Relaxed crystal structures

GdCu6AlSb6F42 (P-1), relaxed in r2SCAN:
{"group": "P-1", "cell": {"a": 9.113, "b": 9.221, "c": 9.579, "alpha": 93.34, "beta": 95.91, "gamma": 94.24}, "sites": [["Gd", "1a", 0, 0, 0], ["Cu", "2i", 0.181, 0.278, 0.5772], ["Cu", "2i", 0.3435, 0.4702, 0.191], ["Cu", "2i", 0.4296, 0.8284, 0.684], ["Al", "1h", 0.5, 0.5, 0.5], ["Sb", "2i", 0.0533, 0.6285, 0.7642], ["Sb", "2i", 0.2012, 0.9175, 0.3637], ["Sb", "2i", 0.4048, 0.2009, 0.9097], ["F", "2i", 0.0034, 0.7657, 0.9132], ["F", "2i", 0.0398, 0.9857, 0.2393], ["F", "2i", 0.0606, 0.7677, 0.406], ["F", "2i", 0.0936, 0.5045, 0.1786], ["F", "2i", 0.1029, 0.3024, 0.3594], ["F", "2i", 0.1026, 0.5002, 0.6187], ["F", "2i", 0.1466, 0.036, 0.5144], ["F", "2i", 0.1775, 0.7835, 0.7095], ["F", "2i", 0.2003, 0.5709, 0.8939], ["F", "2i", 0.2204, 0.2421, 0.7789], ["F", "2i", 0.2326, 0.0415, 0.9835], ["F", "2i", 0.2424, 0.8096, 0.2019], ["F", "2i", 0.2936, 0.3269, 0.0394], ["F", "2i", 0.3185, 0.0821, 0.3195], ["F", "2i", 0.3514, 0.5513, 0.3779], ["F", "2i", 0.3592, 0.8413, 0.4741], ["F", "2i", 0.3796, 0.3559, 0.5542], ["F", "2i", 0.4044, 0.0232, 0.7021], ["F", "2i", 0.4519, 0.6272, 0.6416], ["F", "2i", 0.4738, 0.8085, 0.8784], ["F", "2i", 0.495, 0.404, 0.8716]]}

Cu6MnHfSb6F42 (R-3), relaxed in r2SCAN:
{"group": "R-3", "cell": {"a": 14.448, "c": 14.133}, "sites": [["Mn", "3a", 0, 0, 0], ["Hf", "3b", 0, 0, 0.5], ["Cu", "18f", 0.1464, 0.4336, -0.0002], ["Sb", "18f", 0.1944, 0.2401, 0.1637], ["F", "18f", 0.1268, 0.1094, 0.0845], ["F", "18f", 0.4065, 0.9671, 0.0905], ["F", "18f", 0.6987, 0.831, 0.081], ["F", "18f", 0.9771, 0.6798, 0.0825], ["F", "18f", 0.2649, 0.5364, 0.0841], ["F", "18f", 0.5547, 0.3998, 0.0921], ["F", "18f", 0.8381, 0.2521, 0.0919]]}

EuCu6HfSb6F42 (R-3), relaxed in r2SCAN:
{"group": "R-3", "cell": {"a": 14.588, "c": 14.241}, "sites": [["Eu", "3a", 0, 0, 0], ["Hf", "3b", 0, 0, 0.5], ["Cu", "18f", 0.1518, 0.4364, -0.0031], ["Sb", "18f", 0.204, 0.2493, 0.1687], ["F", "18f", 0.1427, 0.1185, 0.0925], ["F", "18f", 0.4001, 0.9583, 0.0865], ["F", "18f", 0.6956, 0.8363, 0.0821], ["F", "18f", 0.9725, 0.6707, 0.0887], ["F", "18f", 0.2671, 0.538, 0.084], ["F", "18f", 0.5563, 0.4069, 0.092], ["F", "18f", 0.8479, 0.2549, 0.0841]]}

LiGdCu8Sb6F48 (Fm-3m), relaxed in r2SCAN:
{"group": "Fm-3m", "cell": {"a": 16.138}, "sites": [["Gd", "4a", 0, 0, 0], ["Li", "4b", 0.5, 0.5, 0.5], ["Cu", "24e", 0.2551, 0, 0], ["Cu", "8c", 0.25, 0.25, 0.25], ["Sb", "24d", 0, 0.25, 0.25], ["F", "24e", 0.1388, 0, 0], ["F", "24e", 0.3646, 0, 0], ["F", "96j", 0, 0.2491, 0.1324], ["F", "48g", 0.1189, 0.25, 0.25]]}

LiGdCu8Sb6F48 (R-3), relaxed in r2SCAN:
{"group": "R-3", "cell": {"a": 10.297, "c": 28.422}, "sites": [["Gd", "3a", 0, 0, 0], ["Li", "3b", 0, 0, 0.5], ["Sb", "9e", 0.5, 0, 0], ["Sb", "9d", 0.5, 0, 0.5], ["Cu", "6c", 0, 0, 0.2499], ["Cu", "18f", 0.1715, 0.3458, 0.0864], ["F", "18f", 0.1507, 0.1919, 0.0467], ["F", "18f", 0.6439, 0.1538, 0.0402], ["F", "18f", 0.1508, 0.6524, 0.0382], ["F", "18f", 0.6491, 0.656, 0.0377], ["F", "18f", 0.1544, 0.1782, 0.5437], ["F", "18f", 0.644, 0.1562, 0.5394], ["F", "18f", 0.1481, 0.652, 0.5392], ["F", "18f", 0.6479, 0.6543, 0.5383]]}

Cu6MnSb6SiF42 (R-3), relaxed in r2SCAN:
{"group": "R-3", "cell": {"a": 13.907, "c": 14.097}, "sites": [["Mn", "3a", 0, 0, 0], ["Si", "3b", 0, 0, 0.5], ["Cu", "18f", 0.1608, 0.4493, 0.0063], ["Sb", "18f", 0.1976, 0.243, 0.1637], ["F", "18f", 0.1355, 0.1084, 0.084], ["F", "18f", 0.4131, 0.9611, 0.0893], ["F", "18f", 0.6992, 0.8263, 0.082], ["F", "18f", 0.9801, 0.6722, 0.0845], ["F", "18f", 0.2892, 0.5524, 0.0969], ["F", "18f", 0.5636, 0.3972, 0.0934], ["F", "18f", 0.8456, 0.2497, 0.0885]]}

Cu6MnTiSb6F42 (R-3), relaxed in r2SCAN:
{"group": "R-3", "cell": {"a": 14.172, "c": 14.122}, "sites": [["Mn", "3a", 0, 0, 0], ["Ti", "3b", 0, 0, 0.5], ["Cu", "18f", 0.1527, 0.441, 0.0027], ["Sb", "18f", 0.1964, 0.241, 0.163], ["F", "18f", 0.132, 0.1079, 0.0842], ["F", "18f", 0.4096, 0.9643, 0.091], ["F", "18f", 0.7007, 0.8299, 0.0808], ["F", "18f", 0.978, 0.6755, 0.0825], ["F", "18f", 0.2731, 0.5417, 0.0887], ["F", "18f", 0.5602, 0.3992, 0.0933], ["F", "18f", 0.8425, 0.2501, 0.091]]}

Cu6MnHfSb6F42 (R-3), relaxed in r2SCANh:
{"group": "R-3", "cell": {"a": 14.063, "c": 14.428}, "sites": [["Mn", "3a", 0, 0, 0], ["Hf", "3b", 0, 0, 0.5], ["Cu", "18f", 0.1483, 0.4372, 0.0004], ["Sb", "18f", 0.1942, 0.2385, 0.1613], ["F", "18f", 0.1338, 0.1067, 0.0844], ["F", "18f", 0.4163, 0.9683, 0.0959], ["F", "18f", 0.7108, 0.8319, 0.0823], ["F", "18f", 0.9846, 0.6799, 0.0822], ["F", "18f", 0.2715, 0.5333, 0.0856], ["F", "18f", 0.5667, 0.3993, 0.0973], ["F", "18f", 0.8462, 0.2495, 0.0979]]}

Cu6MnHfSb6F42 (P-1), relaxed in r2SCAN:
{"group": "P-1", "cell": {"a": 9.295, "b": 9.266, "c": 9.428, "alpha": 94.49, "beta": 96.55, "gamma": 94.42}, "sites": [["Mn", "1a", 0, 0, 0], ["Cu", "2i", 0.1622, 0.2709, 0.5848], ["Cu", "2i", 0.2985, 0.5447, 0.131], ["Cu", "2i", 0.423, 0.8553, 0.6825], ["Hf", "1h", 0.5, 0.5, 0.5], ["Sb", "2i", 0.0546, 0.6397, 0.7759], ["Sb", "2i", 0.1976, 0.9165, 0.3521], ["Sb", "2i", 0.381, 0.1861, 0.9251], ["F", "2i", 0.0014, 0.7735, 0.9228], ["F", "2i", 0.0403, 0.9791, 0.2285], ["F", "2i", 0.0631, 0.7655, 0.4003], ["F", "2i", 0.0841, 0.5024, 0.1658], ["F", "2i", 0.0957, 0.3043, 0.3613], ["F", "2i", 0.1079, 0.5041, 0.6344], ["F", "2i", 0.1444, 0.0358, 0.5069], ["F", "2i", 0.181, 0.7891, 0.7206], ["F", "2i", 0.2008, 0.5841, 0.9151], ["F", "2i", 0.2113, 0.2556, 0.7911], ["F", "2i", 0.2089, 0.041, 0.9902], ["F", "2i", 0.2421, 0.7945, 0.1957], ["F", "2i", 0.3066, 0.3259, 0.0655], ["F", "2i", 0.3215, 0.0746, 0.3126], ["F", "2i", 0.3464, 0.5474, 0.3492], ["F", "2i", 0.3497, 0.8404, 0.4704], ["F", "2i", 0.3593, 0.3467, 0.5554], ["F", "2i", 0.4039, 0.05, 0.6852], ["F", "2i", 0.4388, 0.6491, 0.6442], ["F", "2i", 0.4717, 0.852, 0.88], ["F", "2i", 0.5101, 0.3774, 0.8897]]}
